Relaxed point defects in AgBa2TaO5 (Cmcm)

Each is one defect in a periodic cell, named by the atoms that it adds and removes. Nearby atoms may have rearranged, and its site needn't be the most stable one. Unless it was free, the lattice is the bulk crystal's, which may come from another functional.

O in place of one Ag atom (Ag7Ba16O41Ta8, charge -1), loosely relaxed in r2SCAN:
72
Lattice="0 8.0555 -7.8445 0 8.0555 7.8445 9.2436 0 -7.8445" pbc="T T T"
O 9.238 7.034 -14.581
O 6.638 8.081 -11.752
O 9.234 5.948 -11.423
Ba 6.861 10.106 -9.857
O 9.209 3.611 -9.822
Ba 6.974 6.024 -9.812
O 4.66 7.695 -9.836
O 9.115 12.072 -9.773
O 9.232 5.986 -8.209
O 4.631 10.015 -8.176
Ta 4.65 8.04 -7.874
O 2.698 8.056 -7.901
O 6.644 8.085 -7.888
O 9.156 14.187 -7.938
Ag 4.617 4.033 -7.839
O 7.273 4.016 -7.805
O 7.248 12.031 -7.776
Ta 9.228 12.008 -7.815
O 4.684 6.087 -7.564
Ba 7.175 1.825 -5.979
Ba 2.183 9.949 -5.969
Ba 2.284 6.046 -5.927
Ba 6.904 6.005 -5.897
O 4.67 8.371 -5.908
Ba 6.935 10.042 -5.881
Ba 6.969 14.096 -5.93
O 4.657 14.152 -4.279
O 4.641 6.095 -4.205
Ag 9.236 8.072 -4.067
O 7.26 3.993 -4.031
O 2.608 8.064 -4.028
O 0.058 10.153 -4.041
Ag 4.605 12.092 -3.991
O 7.271 12.057 -3.967
O 1.988 4.014 -3.881
Ag 4.634 4.02 -3.931
Ta 9.235 4.075 -3.944
Ta 4.595 8.046 -3.947
Ta 4.649 16.097 -3.944
Ag 0.011 8.049 -3.759
O 6.572 8.066 -3.849
O 1.966 12.158 -3.822
O 9.169 6.059 -3.671
O 4.598 10.034 -3.663
O 4.586 1.953 -3.605
Ba 2.264 6.04 -1.969
O 4.447 7.787 -1.989
Ba 2.371 10.087 -2.017
Ba 6.862 10.08 -1.969
Ba 2.326 1.972 -1.95
Ba 6.993 6.091 -1.934
Ba 2.161 14.193 -1.94
O 4.549 10.044 -0.319
O 6.546 8.102 -0.175
O 2.011 4.058 -0.068
Ag 0.006 8.033 -0.08
O 1.948 12.125 -0.1
Ta 0.015 3.981 -0.019
Ag 4.626 4.028 -0.035
Ta 4.599 8.066 -0.021
O 2.609 8.06 0.091
O 4.633 6.104 0.224
O 0.038 10.104 0.209
O 0.064 2.115 0.345
Ba 2.375 6.011 1.937
O 4.705 8.4 1.937
O 0.082 4.392 1.963
Ba 2.341 10.078 1.965
O 0.058 12.363 1.951
O 0.031 10.108 3.534
O 2.665 8.04 3.867
Ta 0.006 12.063 3.927

O in place of one Ag atom (Ag7Ba16O41Ta8, charge -3), loosely relaxed in r2SCAN:
72
Lattice="0 8.0555 -7.8445 0 8.0555 7.8445 9.2436 0 -7.8445" pbc="T T T"
O 9.233 7.868 -13.7
O 6.616 8.103 -11.669
O 9.236 5.914 -11.356
Ag 9.238 8.068 -11.448
O 9.212 3.633 -9.852
Ba 6.884 10.118 -9.864
Ba 6.939 6.038 -9.841
O 4.603 7.708 -9.842
O 9.209 11.752 -9.825
O 9.232 6.011 -8.262
O 4.622 10.018 -8.215
O 9.233 13.973 -8.232
Ag 9.242 8.07 -8.057
O 2.638 8.071 -7.958
O 7.258 4.065 -7.864
Ta 4.605 8.056 -7.878
Ag 4.656 12.079 -7.853
Ta 9.241 12.1 -7.89
O 6.587 8.054 -7.845
O 7.249 12.053 -7.839
O 4.621 6.099 -7.591
Ba 7.344 1.713 -5.98
Ba 1.988 6.239 -5.97
Ba 1.941 9.799 -5.975
Ba 7.218 14.281 -5.965
Ba 6.83 5.981 -5.914
O 4.551 8.409 -5.916
Ba 6.991 10.075 -5.93
O 4.615 6.105 -4.252
O 4.694 14.162 -4.28
O 0.03 10.184 -4.064
Ag 4.58 4.028 -3.981
O 7.265 4.076 -3.957
Ta 4.604 8.059 -3.96
O 6.591 8.055 -3.96
Ag 4.659 12.086 -3.995
O 7.26 12.055 -3.973
O 1.981 4.005 -3.918
O 2.63 8.084 -3.887
O 1.985 12.16 -3.886
O 4.563 1.964 -3.604
O 9.223 6.033 -3.575
O 4.641 10.025 -3.613
Ba 2.292 6.056 -2.004
O 4.581 7.727 -1.991
Ba 2.343 10.102 -2.023
Ba 6.916 10.072 -1.959
Ba 2.295 1.995 -1.945
Ba 7.005 6.087 -1.94
Ba 2.213 14.158 -1.936
O 4.582 10.022 -0.364
O 6.605 8.091 -0.166
Ta 0.003 4.027 -0.052
O 1.998 4.091 -0.086
Ta 4.638 8.062 -0.028
O 1.989 12.06 -0.049
Ag 4.579 12.082 -0.004
O 0.03 2.133 0.125
O 2.661 8.023 0.074
O 4.678 6.101 0.257
O 0.009 10.081 0.274
O 0.034 4.357 1.937
Ba 2.434 5.968 1.931
O 4.766 8.419 1.929
Ba 2.268 10.096 1.917
O 0.017 12.387 1.942
O 0.013 10.088 3.556
O 2.66 8.021 3.814
Ta 0.001 4.068 3.912
Ag -0.001 8.053 3.862
Ta 4.642 8.063 3.882
Ta -0.001 12.072 3.915

O in place of one Ag atom (Ag7Ba16O41Ta8, charge -2, atomic moments summing to 0.9 μB), relaxed in r2SCAN:
72
Lattice="0 8.0555 -7.8445 0 8.0555 7.8445 9.2436 0 -7.8445" pbc="T T T"
O 6.62 8.103 -11.685
Ag 9.239 8.061 -11.558
O 9.234 5.97 -11.419
O 9.208 3.706 -9.857
Ba 6.939 6.037 -9.834
O 4.602 7.706 -9.837
Ba 6.861 10.112 -9.849
O 9.2 11.749 -9.83
O 9.231 6.027 -8.242
O 4.606 10.02 -8.2
O 9.231 13.986 -8.225
O 7.257 4.062 -7.85
O 2.635 8.059 -7.933
Ta 4.602 8.055 -7.876
O 6.583 8.056 -7.851
Ta 9.241 12.112 -7.89
Ag 4.637 12.078 -7.84
O 7.249 12.058 -7.83
O 4.606 6.096 -7.564
Ba 7.254 1.797 -5.983
Ba 2.121 6.173 -5.955
Ba 2.019 9.86 -5.981
Ba 7.119 14.222 -5.956
Ba 6.851 5.995 -5.91
O 0 7.883 -5.85
O 4.574 8.406 -5.91
Ba 6.985 10.066 -5.93
O 4.597 6.104 -4.265
O 4.694 14.16 -4.284
O 0.03 10.134 -4.1
Ag 4.593 4.026 -3.982
O 7.264 4.032 -3.984
Ag 9.24 8.046 -4.012
Ta 4.605 8.062 -3.955
Ag 4.648 12.085 -3.994
O 7.264 12.075 -3.988
O 1.98 4.029 -3.934
O 6.594 8.045 -3.942
O 2.628 8.085 -3.898
O 1.981 12.127 -3.903
O 4.557 1.965 -3.604
O 9.218 6.009 -3.616
O 4.652 10.025 -3.611
Ba 2.29 6.044 -1.991
O 4.579 7.724 -1.988
Ba 2.363 10.107 -2.012
Ba 6.933 10.057 -1.955
Ba 2.288 1.996 -1.948
Ba 7.009 6.09 -1.94
Ba 2.205 14.156 -1.941
O 4.599 10.023 -0.352
Ag 0.001 8.071 -0.155
O 1.995 4.081 -0.07
O 6.61 8.078 -0.137
Ta 0.003 4.027 -0.047
Ta 4.643 8.061 -0.027
O 1.99 12.07 -0.044
Ag 4.601 12.08 0.011
O 0.023 2.13 0.123
O 2.665 8.03 0.062
O 4.682 6.098 0.274
O 0.012 10.087 0.27
O 0.041 4.329 1.937
Ba 2.414 5.987 1.931
O 4.744 8.415 1.936
Ba 2.271 10.073 1.915
O 0.028 12.395 1.936
O 0.014 10.107 3.583
O 2.655 8.02 3.838
Ta -0.001 4.047 3.912
Ta 4.642 8.062 3.888
Ta -0.001 12.082 3.898

O in place of one Ba atom (Ag8Ba15O41Ta8, charge -2), loosely relaxed in r2SCAN:
72
Lattice="0 8.0555 -7.8445 0 8.0555 7.8445 9.2436 0 -7.8445" pbc="T T T"
O 9.088 7.886 -13.738
Ta 4.658 8.076 -11.766
O 6.642 8.107 -11.664
O 9.22 10.117 -11.653
O 9.133 3.909 -9.852
Ba 6.989 6.051 -9.785
O 4.644 7.718 -9.828
Ba 6.915 10.128 -9.822
O 9.112 11.953 -9.773
O 4.708 10.031 -8.182
O 9.216 2.062 -8.006
O 9.201 6.024 -7.969
O 2.698 8.029 -7.977
O 6.656 8.074 -7.929
Ag 4.629 4.046 -7.835
O 7.279 4.039 -7.787
Ta 4.65 8.086 -7.845
Ag 4.668 12.086 -7.836
O 7.298 12.13 -7.707
O 4.688 6.11 -7.577
Ba 7.216 1.882 -5.886
Ba 6.902 6.028 -5.887
Ba 2.222 6.336 -5.89
O 4.727 8.317 -5.887
Ba 6.943 10.089 -5.891
Ba 6.997 14.186 -5.89
O 4.695 6.113 -4.188
O 4.679 14.158 -4.24
O 7.304 12.131 -4.067
O 7.273 4.033 -3.998
Ag 4.628 4.044 -3.927
Ta 0.046 4.066 -3.948
O 2.01 4.065 -3.871
Ta 4.645 8.091 -3.933
Ta 0.034 12.089 -3.921
Ag 4.668 12.088 -3.946
O 9.192 6.022 -3.808
O 2.692 8.027 -3.8
Ag 0.09 8.086 -3.836
O 6.65 8.084 -3.842
O 1.971 12.194 -3.754
O 4.591 1.977 -3.602
O 0.045 6.074 -3.553
O 4.702 10.038 -3.589
Ba 2.4 10.125 -2.11
Ba 2.339 6.08 -1.951
Ba 6.981 6.054 -1.997
Ba 6.914 10.136 -1.952
Ba 2.332 14.14 -1.981
O 4.636 7.738 -1.947
Ba 2.396 2.066 -1.817
O 0.04 14.125 -0.364
O 4.591 10.038 -0.309
O 1.978 4.136 -0.172
O 6.64 8.107 -0.11
O 2.004 12.121 -0.077
Ta 0.039 4.042 -0.01
Ta 4.656 8.078 -0.008
Ta 0.041 12.125 0.011
O 2.671 8.037 0.098
Ag 0.056 8.103 0.071
O 4.677 6.104 0.289
O 0.04 10.181 0.32
O 0.077 4.077 1.954
Ba 2.436 5.894 1.954
O 4.788 8.415 1.958
Ba 2.391 10.121 1.954
O 0.129 12.569 1.956
O 0.044 10.181 3.586
O 2.674 8.035 3.82
Ag 0.053 8.101 3.842
Ag 0.082 8.087 7.738

O in place of one Ba atom (Ag8Ba15O41Ta8, charge -4), loosely relaxed in r2SCAN:
72
Lattice="0 8.0555 -7.8445 0 8.0555 7.8445 9.2436 0 -7.8445" pbc="T T T"
O 6.552 8.004 -11.889
O 9.031 10.095 -11.929
O 9.234 3.693 -9.829
Ba 6.95 6.043 -9.805
O 4.746 7.734 -9.798
Ba 6.913 10.023 -9.836
O 9.238 11.753 -9.792
O 4.642 9.952 -8.32
O 9.16 5.967 -8.162
O 2.642 7.955 -8.001
O 7.248 12.075 -7.982
O 7.198 4.047 -7.868
Ta 9.203 3.991 -7.839
Ag 0.003 8.037 -7.811
O 6.6 8.042 -7.811
Ag 9.197 8.025 -7.765
Ta 4.588 8.076 -7.846
Ta 9.216 12.065 -7.842
O 9.035 2.037 -7.692
O 4.622 6.077 -7.541
O 9.21 10.114 -7.525
Ba 6.892 1.953 -5.884
O 9.207 4.295 -5.888
Ba 6.834 6.048 -5.892
Ba 2.332 6.113 -5.893
O 4.578 8.338 -5.889
Ba 6.687 10.215 -5.891
O 4.906 12.059 -5.889
O 9.078 12.431 -5.887
Ba 6.662 13.919 -5.892
O 4.611 6.074 -4.255
O 9.202 10.115 -4.263
O 1.954 3.995 -4.021
Ag 0.004 8.039 -3.959
O 6.598 8.029 -3.965
Ag 9.193 8.027 -4.016
Ta 9.204 3.993 -3.938
O 7.199 4.056 -3.902
Ta 4.586 8.073 -3.933
Ta 9.214 12.067 -3.935
O 4.503 14.126 -3.918
Ta 4.561 16.076 -3.889
Ag 4.569 4.036 -3.766
O 2.64 7.958 -3.779
O 1.898 12.08 -3.812
O 7.246 12.083 -3.796
O 4.646 1.938 -3.693
O 0.018 5.985 -3.622
O 9.165 5.97 -3.608
Ag 4.652 12.034 -3.615
O 4.649 9.95 -3.46
Ba 2.31 10.061 -2.097
Ba 6.948 6.049 -1.963
O 4.735 7.727 -1.981
Ba 2.242 14.09 -2.018
Ba 2.242 6.035 -1.919
Ba 6.915 10.023 -1.944
Ba 2.306 2.01 -1.83
Ag 4.648 3.978 -0.318
O 0.012 14.04 -0.299
O 4.634 9.994 -0.241
Ag 4.571 12.092 -0.169
O 1.897 4.031 -0.122
O 2.587 8.108 -0.149
O 4.513 6.07 -0.01
Ta 4.558 8.02 -0.045
O 6.548 8.018 0.108
O 1.956 12.057 0.095
Ba 2.719 5.431 1.956
O 4.442 8.147 1.956
Ba 2.217 9.972 1.952
O 2.591 8.12 4.067

O in place of one Ba atom (Ag8Ba15O41Ta8, charge -3, atomic moments summing to 0.9 μB), loosely relaxed in r2SCAN:
72
Lattice="0 8.0555 -7.8445 0 8.0555 7.8445 9.2436 0 -7.8445" pbc="T T T"
O 9.044 7.832 -13.734
O 6.627 8.11 -11.666
O 9.234 10.148 -11.7
O 9.108 3.854 -9.845
Ba 6.996 6.059 -9.79
O 4.62 7.718 -9.829
Ba 6.924 10.123 -9.828
O 9.091 11.909 -9.78
O 4.711 10.031 -8.188
O 9.197 6.031 -8.043
O 6.663 8.081 -7.963
O 9.226 2.094 -7.929
O 2.715 8.03 -7.944
Ag 4.621 4.047 -7.847
O 7.275 4.054 -7.769
Ta 4.659 8.082 -7.841
Ag 4.677 12.087 -7.839
O 7.294 12.118 -7.71
O 4.725 6.109 -7.586
Ba 7.274 1.847 -5.887
Ba 6.925 6.031 -5.888
Ba 2.132 6.395 -5.889
O 4.786 8.321 -5.888
Ba 7.003 10.083 -5.891
Ba 7.005 14.174 -5.891
O 4.738 6.113 -4.182
O 4.675 14.163 -4.248
O 7.299 12.116 -4.066
O 7.271 4.045 -4.018
Ta 4.652 0.029 -3.922
Ag 4.621 4.047 -3.917
Ta 0.05 4.075 -3.931
Ta 4.661 8.087 -3.935
Ta 0.032 12.089 -3.92
Ag 4.678 12.091 -3.944
O 2.015 4.045 -3.84
O 2.716 8.026 -3.836
O 6.664 8.093 -3.812
O 9.188 6.03 -3.732
Ag 0.062 8.092 -3.736
O 1.976 12.21 -3.746
O 4.572 1.979 -3.585
O 4.708 10.037 -3.581
O 0.047 6.03 -3.549
Ba 2.383 10.117 -2.133
Ba 2.316 6.097 -1.961
Ba 6.992 6.062 -1.992
Ba 2.313 14.152 -1.972
O 4.615 7.733 -1.946
Ba 6.925 10.127 -1.944
Ba 2.381 2.063 -1.797
O 0.045 14.084 -0.377
O 4.574 10.038 -0.33
O 1.98 4.154 -0.184
O 6.626 8.108 -0.109
O 2.009 12.097 -0.107
Ta 0.035 4.037 -0.012
Ag 0.057 8.103 0.011
Ta 4.651 8.086 -0.008
Ta 0.047 12.132 -0.005
O 2.667 8.034 0.11
O 4.671 6.107 0.299
O 0.04 10.169 0.314
O 0.092 4.178 1.955
Ba 2.434 5.905 1.955
O 4.784 8.438 1.958
Ba 2.345 10.134 1.953
O 0.142 12.521 1.955
O 0.049 10.169 3.587
O 2.669 8.032 3.806
Ag 0.057 8.102 3.898
Ag 0.058 8.093 7.646

O in place of one Ta atom (Ag8Ba16O41Ta7, charge -1), loosely relaxed in r2SCAN:
72
Lattice="0 8.0555 -7.8445 0 8.0555 7.8445 9.2436 0 -7.8445" pbc="T T T"
O 9.227 10.14 -12.113
O 6.621 8.15 -11.904
Ag 9.236 8.086 -11.847
Ta 4.662 8.095 -11.739
Ta 9.233 12.105 -11.727
O 9.235 6.051 -11.54
Ba 6.986 9.982 -9.897
O 4.807 7.781 -9.801
Ba 7.053 5.915 -9.699
O 9.213 13.961 -8.362
O 4.926 10.02 -8.085
O 6.453 3.979 -7.98
O 2.747 8.185 -7.956
O 7.203 12.037 -7.915
Ag 4.912 12.072 -7.935
Ag 9.236 15.93 -7.901
O 6.701 7.904 -7.834
Ta 4.695 8.076 -7.848
O 8.967 5.952 -7.625
O 4.459 6.11 -7.61
Ba 7.136 2.093 -6.084
Ba 2.059 10.13 -6.086
O 8.829 4.281 -5.976
O 9.223 12.525 -5.989
Ba 6.683 5.938 -5.913
O 4.688 8.339 -5.88
Ba 6.97 10.021 -5.852
Ba 2.327 6.115 -5.843
Ba 6.935 14.161 -5.816
O 4.549 6.091 -4.182
O 1.985 4.051 -4.111
O 1.925 12.085 -4.135
O 7.264 12.08 -4.073
O 4.711 14.121 -4.067
O 2.619 8.136 -4.037
Ta 0.006 4.05 -3.924
O 7.258 4.024 -3.929
O 6.575 8.043 -3.868
Ta 4.592 8.092 -3.893
Ag 4.589 4.04 -3.797
Ag 4.686 12.066 -3.7
O 4.577 1.973 -3.602
O 4.627 10.007 -3.478
O 0.047 3.877 -2.071
Ba 6.933 6.109 -1.998
O 4.464 7.643 -1.962
Ba 2.244 9.968 -2.041
O 0.043 11.68 -2.002
Ba 2.326 14.173 -1.972
Ba 2.143 2.101 -1.885
Ba 2.152 5.905 -1.893
Ba 7.193 10.175 -1.876
O 2.855 3.994 -0.109
O 6.463 8.239 -0.132
O 4.132 9.938 -0.15
Ag 4.366 12.065 -0.106
O 2.527 7.755 -0.04
Ta 4.546 8.04 -0.034
Ta 0.011 12.072 0
O 2.014 12.11 -0.038
O 0.002 1.786 0.142
O 0.029 10.124 0.302
O 4.865 6.057 0.367
Ag 0.078 8.032 0.488
O 0.429 4.826 0.8
Ba 2.644 5.975 1.991
O 4.519 8.229 1.963
Ba 2.339 10.04 2.011
O 0.013 10.129 3.585
Ag 0.024 8.029 3.739
O 2.666 8.02 3.995
O 0.01 5.984 4.193

O in place of one Ta atom (Ag8Ba16O41Ta7, charge -3), loosely relaxed in r2SCAN:
72
Lattice="0 8.0555 -7.8445 0 8.0555 7.8445 9.2436 0 -7.8445" pbc="T T T"
O 9.221 10.196 -12.011
O 9.215 5.941 -11.751
Ta 4.676 8.068 -11.797
O 6.673 8.075 -11.816
Ba 7 10.042 -9.969
O 9.101 3.737 -9.942
Ba 7.141 5.923 -9.752
O 4.712 7.649 -9.849
O 4.915 9.941 -8.148
O 6.361 4.007 -7.866
Ta 4.64 8.062 -7.908
O 2.683 8.166 -7.949
O 7.304 12.035 -7.883
Ag 4.831 12.062 -7.911
O 6.579 7.798 -7.78
Ag 9.238 15.969 -7.807
O 9.237 1.834 -7.627
O 4.338 6.01 -7.609
Ba 7.198 2.074 -6.032
O 9.179 4.136 -6.01
Ba 6.654 5.893 -5.961
Ba 2.037 10.151 -6.017
O 4.603 8.27 -5.922
Ba 7.043 9.91 -5.927
Ba 2.237 6.062 -5.835
Ba 7.016 14.123 -5.835
O 9.215 5.527 -5.465
O 9.241 9.995 -4.27
O 4.727 14.145 -4.334
O 4.54 6.059 -4.203
O 7.246 11.987 -4.2
O 1.98 3.945 -3.963
O 2.568 8.069 -4.024
Ag 4.68 12.079 -3.977
O 1.962 12.184 -3.96
O 7.265 4.125 -3.868
Ta 9.238 4.207 -3.909
O 6.532 8.025 -3.914
Ag 0.001 8.079 -3.882
Ta 4.556 8.058 -3.947
Ta 9.225 12.013 -3.941
Ag 4.529 3.994 -3.823
Ag 9.235 7.976 -3.742
O 4.573 10.012 -3.67
O 4.628 1.932 -3.54
O 9.227 6.027 -3.03
Ba 2.27 10.024 -2.112
O 4.467 7.745 -1.983
O 0.07 11.682 -1.972
Ba 2.359 14.15 -1.974
Ba 2.125 5.912 -1.908
Ba 6.861 6.11 -1.939
Ba 6.986 10.17 -1.916
Ba 2.05 2.133 -1.8
O 0.014 6.248 -0.699
O 4.393 10.048 -0.438
Ag 0.024 8.165 -0.308
O 6.589 8.259 -0.171
O 0.098 13.961 -0.181
O 2.672 3.966 -0.069
O 2.174 12.023 -0.087
Ag 4.342 12.05 -0.053
Ta 4.628 8.085 -0.016
Ta 0.023 12.037 -0.041
O 2.69 7.926 0.134
O 4.943 6.164 0.28
O 0.071 10.095 0.286
Ba 2.518 5.887 1.796
O 4.743 8.495 1.928
O 0.154 12.222 1.871
Ba 2.218 9.964 1.992
O 2.714 7.975 3.824

O in place of one Ta atom (Ag8Ba16O41Ta7, charge -5), loosely relaxed in r2SCAN:
72
Lattice="0 8.0555 -7.8445 0 8.0555 7.8445 9.2436 0 -7.8445" pbc="T T T"
O 9.155 10.077 -12.017
Ta 9.177 12.055 -11.735
O 6.658 7.961 -11.629
O 4.659 7.425 -9.781
Ba 6.844 10.021 -9.837
Ba 7.356 6.034 -9.715
O 9.089 11.56 -9.736
O 4.664 9.831 -8.352
O 8.979 13.968 -8.335
O 6.846 4.037 -8.019
O 2.688 7.941 -7.841
Ta 4.665 7.978 -7.832
O 6.645 7.998 -7.827
Ta 9.231 12.084 -7.833
O 7.182 11.947 -7.679
Ag 4.852 11.999 -7.442
Ag 4.431 4.015 -7.262
O 4.667 6.09 -7.17
Ba 7.258 2.113 -6.105
Ba 7.13 5.981 -6.023
Ba 2.096 10.146 -5.998
O 4.663 8.502 -5.88
Ba 6.992 14.152 -5.865
O 9.158 4.196 -5.76
Ba 2.376 6.105 -5.758
Ba 7.011 10.016 -5.816
O 4.617 14.102 -4.417
Ag 4.667 3.964 -4.167
Ag 4.711 12.085 -4.099
O 7.42 12.166 -4.107
O 2.128 3.936 -4.047
O 4.574 6.169 -4.031
O 2.659 8.224 -4.006
Ta 0.137 4.042 -3.927
O 6.634 8.016 -3.912
Ag 0.084 8.066 -3.89
Ta 4.629 8.131 -3.921
Ta 4.68 16.013 -3.885
O 7.162 4.047 -3.822
O 1.914 12.037 -3.755
O 0.255 6.038 -3.68
O 4.6 1.845 -3.553
O 9.215 5.967 -3.57
O 4.774 10.096 -3.632
O 0.161 3.871 -2.07
Ba 6.791 6.063 -2.008
Ba 2.455 10.109 -1.954
Ba 7.238 10.175 -1.996
Ba 2.296 14.098 -1.995
O 4.495 8.017 -1.937
Ba 2.28 2.136 -1.743
Ba 2.185 5.907 -1.703
O 5.829 12.14 -1.301
O 1.924 12.221 -0.182
O 0.085 6.263 -0.07
O 6.6 8.442 -0.145
Ag 0.007 15.926 -0.102
O 2.696 4.03 0.117
O 5.083 6.22 0.098
Ta 4.672 8.108 0.052
Ag 0.094 8.234 0.117
O 4.179 10.065 0.072
O 0.157 1.772 0.164
O 2.728 7.79 0.183
O 0.11 10.201 0.543
Ba 2.126 5.845 1.889
O 0.139 12.606 1.898
O 4.864 8.326 2.019
Ba 2.368 9.935 2.065
O 0.032 10.111 3.63
O 2.676 7.964 3.913
Ag 0.056 8.036 3.963

O in place of one Ta atom (Ag8Ba16O41Ta7, charge -2, atomic moments summing to 1 μB), loosely relaxed in r2SCAN:
72
Lattice="0 8.0555 -7.8445 0 8.0555 7.8445 9.2436 0 -7.8445" pbc="T T T"
O 9.238 10.196 -11.994
O 9.185 5.938 -11.782
Ta 4.671 8.07 -11.789
O 6.673 8.073 -11.807
Ba 7.025 10.033 -10
O 9.035 3.735 -9.948
O 4.719 7.652 -9.837
Ba 7.192 5.927 -9.725
O 4.991 9.971 -8.093
O 2.709 8.188 -7.954
O 6.305 4.016 -7.872
Ta 4.65 8.083 -7.919
Ta 9.214 12.042 -7.883
Ag 4.871 12.063 -7.884
O 7.271 12.084 -7.869
O 6.57 7.751 -7.775
O 4.29 5.963 -7.607
Ba 7.217 2.075 -6.041
O 9.195 4.141 -6.032
Ba 2.063 10.131 -5.971
Ba 6.602 5.882 -5.925
O 4.59 8.211 -5.927
Ba 7.057 9.871 -5.918
Ba 2.235 6.04 -5.849
Ba 6.988 14.145 -5.814
O 9.171 5.524 -5.468
O 7.244 11.973 -4.261
O 4.702 14.154 -4.335
O 4.541 6.056 -4.128
O 2.557 8.053 -4.017
Ta 4.543 8.066 -3.951
Ag 4.665 12.091 -3.996
O 1.959 12.199 -3.98
O 1.966 3.957 -3.908
O 7.27 4.103 -3.877
Ta 9.24 4.211 -3.916
O 6.523 8.036 -3.917
Ag 0.005 8.074 -3.903
Ta 9.208 12.014 -3.944
Ag 4.517 3.985 -3.797
Ag 9.24 7.969 -3.749
O 4.548 10.021 -3.72
O 4.637 1.931 -3.538
O 9.218 6.029 -3.036
Ba 2.266 10.033 -2.091
Ba 2.187 5.955 -1.959
Ba 6.852 6.123 -1.976
O 4.471 7.819 -1.981
Ba 6.944 10.152 -1.953
O 0.083 11.714 -1.963
Ba 2.356 14.142 -1.977
Ba 1.982 2.114 -1.81
O 0.107 6.228 -0.683
O 4.446 10.083 -0.396
Ag 0.041 8.148 -0.304
O 6.586 8.207 -0.165
O 0.133 13.956 -0.157
O 2.792 3.965 -0.058
O 2.255 11.987 -0.105
Ag 4.342 12.048 -0.067
Ta 4.624 8.095 -0.013
O 2.688 7.996 0.126
Ag 0.006 15.966 0.054
O 0.028 1.836 0.224
O 4.836 6.125 0.218
O 0.019 10.096 0.245
Ba 2.453 5.937 1.791
O 4.753 8.458 1.926
O 0.221 12.175 1.861
Ba 2.203 9.996 1.998
O 0.009 9.99 3.593
O 2.709 7.998 3.835

O in place of one Ta atom (Ag8Ba16O41Ta7, charge -4, atomic moments summing to 1 μB), loosely relaxed in r2SCAN:
72
Lattice="0 8.0555 -7.8445 0 8.0555 7.8445 9.2436 0 -7.8445" pbc="T T T"
O 9.179 10.074 -12.027
Ta 4.675 7.984 -11.721
Ta 9.206 12.057 -11.75
O 6.654 7.975 -11.639
Ba 6.881 10.014 -9.856
Ba 7.351 6.039 -9.71
O 4.646 7.598 -9.748
O 9.115 11.56 -9.747
O 9.045 13.969 -8.363
O 4.704 9.979 -8.202
O 6.821 4.035 -7.988
O 2.695 8.03 -7.828
Ta 4.666 8.005 -7.782
O 6.636 8.027 -7.815
Ag 4.86 12.048 -7.802
O 7.133 11.992 -7.755
Ta 9.238 12.088 -7.848
Ag 4.412 4.015 -7.288
O 4.635 6.14 -7.219
Ba 7.267 2.087 -6.099
Ba 7.161 5.97 -6.021
Ba 2.103 10.139 -5.993
O 9.229 4.194 -5.775
Ba 2.342 6.109 -5.761
O 4.659 8.533 -5.85
Ba 6.987 10.043 -5.821
Ba 6.967 14.146 -5.832
O 4.601 14.097 -4.267
O 2.093 3.946 -4.095
Ag 4.664 3.99 -4.093
O 4.582 6.15 -4.097
O 7.387 12.145 -4.089
O 2.655 8.2 -3.994
Ta 0.111 4.03 -3.931
O 7.201 4.052 -3.856
O 6.631 8.018 -3.902
Ag 0.069 8.06 -3.917
Ta 4.635 8.109 -3.904
Ag 4.737 12.076 -3.911
O 0.212 6.032 -3.697
O 1.945 12.034 -3.745
O 4.616 1.889 -3.585
O 4.756 10.054 -3.53
O 0.165 3.857 -2.074
Ba 6.844 6.067 -2.012
Ba 2.438 10.089 -1.968
Ba 7.239 10.152 -1.958
Ba 2.333 14.098 -1.989
O 4.488 7.878 -1.922
Ba 2.274 2.106 -1.792
Ba 2.145 5.955 -1.747
O 5.832 12.138 -1.299
O 0.087 6.259 -0.067
O 6.596 8.29 -0.133
O 1.933 12.186 -0.14
Ag 0.026 15.927 -0.098
O 2.774 4.045 0.04
O 4.255 10.001 0.043
Ta 4.652 8.076 0.051
Ag 0.079 8.231 0.123
O 0.142 1.779 0.17
O 4.998 6.091 0.184
O 2.715 7.783 0.187
O 0.052 10.203 0.524
Ba 2.174 5.868 1.914
O 0.069 12.6 1.885
O 4.843 8.259 2.019
Ba 2.348 9.946 2.04
O 0.017 10.106 3.617
Ag 0.05 8.035 3.936
O 2.672 8.003 3.917
O 0.01 5.97 4.253
